Relaxed structures from a DFT study of the reaction O-H* + Si(OEt)4 → O-Si(OEt)3* + EtOH (first ligand exchange) on amorphous SiO2 with 4.1 OH per nm²

They can include metastable forms and reference structures, such as a clean host or a free molecule. Learned potentials proposed many of the starting structures, and made any amorphous part.

A slab (C6H26O63Si30), relaxed in r2SCAN+rVV10 with the first 34 atoms held:
125
Lattice="12.0481 0 0 -0.1842 12.0409 0 0 0 30" pbc="T T F"
H 6.495 8.504 6
H 1.397 2.37 6.221
H 5.891 4.253 6.189
H 11.44 11.547 6.236
O 0.269 11.59 6.618
O 0.771 2.226 6.933
O 8.161 3.645 7.092
H 10.634 4.226 7.212
Si 6.606 3.958 7.436
Si 6.571 8.685 7.449
Si 0.771 0.764 7.654
O 7.192 10.182 7.744
H 2.94 4.14 7.884
Si 9.444 3.98 8.027
O 5.941 2.668 8.148
O 7.549 7.546 8.092
O 5.076 8.57 8.086
O 2.237 0.405 8.21
O 6.488 5.182 8.481
O 9.145 0.083 8.704
O 11.695 0.874 8.784
O 9.067 5.368 8.81
O 3.884 10.753 8.875
O 9.703 2.679 8.951
Si 7.654 6.183 8.968
Si 7.948 10.878 9
Si 3.326 0.06 9.346
Si 10.2 1.178 9.301
Si 4.285 9.267 9.312
O 8.806 9.659 9.647
O 2.968 8.441 9.835
O 6.863 11.426 10.101
O 5.329 9.28 10.562
O 2.308 11.819 10.685
Si 3.013 4.295 9.329
O 3.015 5.891 9.453
O 4.471 1.163 9.66
Si 5.365 2.514 9.668
O 4.381 3.745 9.989
O 1.801 3.599 10.155
O 7.338 6.42 10.542
Si 2.854 7.018 10.567
O 6.528 2.621 10.806
O 10.344 1.093 10.903
Si 9.202 9.476 11.213
O 1.407 6.788 11.268
O 10.686 10.012 11.482
O 11.727 3.266 11.555
O 4.137 7.022 11.571
Si 1.294 3.313 11.669
O 9.011 7.966 11.728
Si 7.106 11.485 11.702
O 9.038 3.177 11.774
Si 10.446 2.357 11.923
Si 4.962 8.396 11.907
Si 7.605 2.434 12.009
Si 7.667 7.083 11.976
Si 2.013 0.287 12.141
O 7.95 0.859 12.052
O 8.182 10.362 12.1
O 1.961 1.923 12.216
O 0.33 11.81 12.377
O 6.408 7.992 12.49
O 1.681 4.579 12.643
Si 1.167 6.128 12.733
O 5.857 11.294 12.711
O 3.957 9.249 12.837
Si 11.418 10.596 12.799
O 7.959 6.062 13.19
O 11.697 6.169 13.321
O 0.241 9.34 13.33
O 2.77 11.627 13.267
O 10.707 1.829 13.416
O 7.119 2.767 13.516
O 1.95 7.178 13.712
Si 3.372 10.273 13.946
O 10.337 11.222 13.855
Si 1.165 8.476 14.344
Si 5.957 11.257 14.36
Si 10.303 0.687 14.492
H 8.042 10.45 14.495
O 8.747 0.976 14.841
Si 8.226 6.436 14.763
O 7.16 10.273 14.846
O 6.214 0.713 14.915
Si 7.362 1.846 14.861
H 1.693 2.388 14.912
Si 11.259 6.568 14.851
O 9.734 7.047 14.881
O 2.282 9.504 14.876
O 4.584 10.648 14.929
H 7.11 8.4 15.107
O 7.157 7.467 15.365
O 0.134 7.806 15.403
H 2.177 3.993 15.481
O 8.171 5.074 15.635
H 3.237 2.604 15.748
C 2.194 2.927 15.717
O 11.249 0.732 15.785
O 11.53 5.289 15.79
H 7.362 3.703 15.999
H 11.441 1.585 16.224
O 7.193 2.751 16.168
H 8.857 4.893 16.315
C 1.525 2.642 17.039
O 0.112 2.958 16.988
Si 11.519 4.442 17.164
H 1.578 1.581 17.284
O 9.933 4.223 17.468
H 1.066 6.937 17.594
H 1.975 3.213 17.854
H 10.633 7.27 17.865
H 8.59 2.835 18.125
O 0.297 5.17 18.342
C 9.425 3.395 18.545
C 0.544 6.578 18.483
C 11.322 7.366 18.708
H 10.204 2.684 18.837
H 11.561 8.426 18.812
H 1.218 6.677 19.336
H 8.244 4.979 19.393
H 10.809 7.035 19.611
C 8.994 4.252 19.709
H 9.843 4.786 20.137
H 8.555 3.624 20.486

A slab (C6H26O63Si30), relaxed in r2SCAN+rVV10 with the first 34 atoms held:
125
Lattice="12.0481 0 0 -0.1842 12.0409 0 0 0 30" pbc="T T F"
H 6.495 8.504 6
H 1.397 2.37 6.221
H 5.891 4.253 6.189
H 11.44 11.547 6.235
O 0.269 11.591 6.618
O 0.771 2.226 6.933
O 8.161 3.645 7.092
H 10.633 4.226 7.212
Si 6.606 3.958 7.436
Si 6.571 8.685 7.449
Si 0.771 0.764 7.654
O 7.192 10.182 7.744
H 2.94 4.14 7.884
Si 9.444 3.98 8.027
O 5.941 2.668 8.148
O 7.549 7.546 8.092
O 5.076 8.57 8.086
O 2.237 0.405 8.21
O 6.488 5.182 8.481
O 9.145 0.083 8.704
O 11.695 0.874 8.784
O 9.067 5.368 8.81
O 3.884 10.753 8.875
O 9.703 2.679 8.951
Si 7.654 6.183 8.968
Si 7.948 10.878 9.001
Si 3.326 0.06 9.346
Si 10.2 1.178 9.301
Si 4.285 9.267 9.312
O 8.806 9.659 9.647
O 2.968 8.441 9.835
O 6.863 11.426 10.101
O 5.329 9.28 10.562
O 2.308 11.819 10.685
Si 3.021 4.295 9.327
O 3.042 5.892 9.438
O 4.472 1.161 9.659
Si 5.368 2.51 9.669
O 4.383 3.739 9.992
O 1.804 3.612 10.158
O 7.33 6.419 10.54
Si 2.867 7.014 10.555
O 6.529 2.614 10.809
O 10.336 1.088 10.904
O 1.415 6.778 11.235
Si 9.199 9.469 11.213
O 11.719 3.259 11.542
O 10.684 10.002 11.481
O 4.143 7.02 11.568
Si 1.285 3.315 11.665
O 9.005 7.959 11.727
Si 7.103 11.479 11.704
O 9.033 3.17 11.783
Si 10.441 2.351 11.925
Si 4.962 8.396 11.907
Si 7.599 2.428 12.018
Si 7.661 7.077 11.976
Si 2.005 0.286 12.139
O 7.944 0.852 12.062
O 8.178 10.354 12.099
O 1.953 1.925 12.219
O 0.321 11.81 12.369
O 6.406 7.99 12.494
O 1.65 4.582 12.648
Si 1.15 6.141 12.702
O 5.853 11.282 12.71
O 3.95 9.247 12.834
Si 11.409 10.596 12.798
O 7.945 6.043 13.181
O 11.665 6.234 13.236
O 0.232 9.349 13.342
O 2.757 11.621 13.268
O 10.714 1.83 13.42
O 7.109 2.762 13.524
O 1.938 7.177 13.691
O 10.317 11.225 13.84
Si 3.362 10.266 13.945
Si 1.154 8.468 14.343
Si 5.953 11.241 14.359
Si 10.298 0.685 14.492
H 8.028 10.407 14.494
O 8.748 0.988 14.849
H 1.311 2.914 14.787
Si 8.225 6.402 14.756
Si 11.235 6.574 14.785
O 9.714 7.059 14.847
O 7.145 10.245 14.847
O 6.217 0.697 14.913
Si 7.354 1.842 14.87
O 2.277 9.491 14.876
O 4.573 10.645 14.927
H 7.071 8.327 15.132
O 7.13 7.392 15.382
O 0.124 7.776 15.388
H 3.334 1.709 15.625
O 8.221 5.027 15.613
O 11.498 5.227 15.619
O 11.249 0.706 15.781
C 1.598 2.941 15.841
H 1.858 0.815 16.027
H 7.346 3.683 16.039
H 2.161 3.864 16.01
H 11.567 1.552 16.154
C 2.416 1.732 16.217
O 7.161 2.733 16.184
H 8.941 4.812 16.237
O 0.378 2.972 16.626
Si 11.624 4.353 16.97
H 1.74 6.112 17.003
H 2.69 1.761 17.273
O 10.102 3.957 17.359
H 8.759 2.597 18.057
C 1.497 5.931 18.056
O 0.264 5.199 18.157
H 2.791 4.219 18.303
H 10.446 2.206 18.421
C 9.709 3.015 18.388
H 1.32 6.905 18.515
H 3.543 5.774 18.681
C 2.618 5.198 18.754
C 9.585 3.705 19.725
H 8.849 4.509 19.671
H 2.38 5.05 19.808
H 10.54 4.127 20.039
H 9.255 2.988 20.479
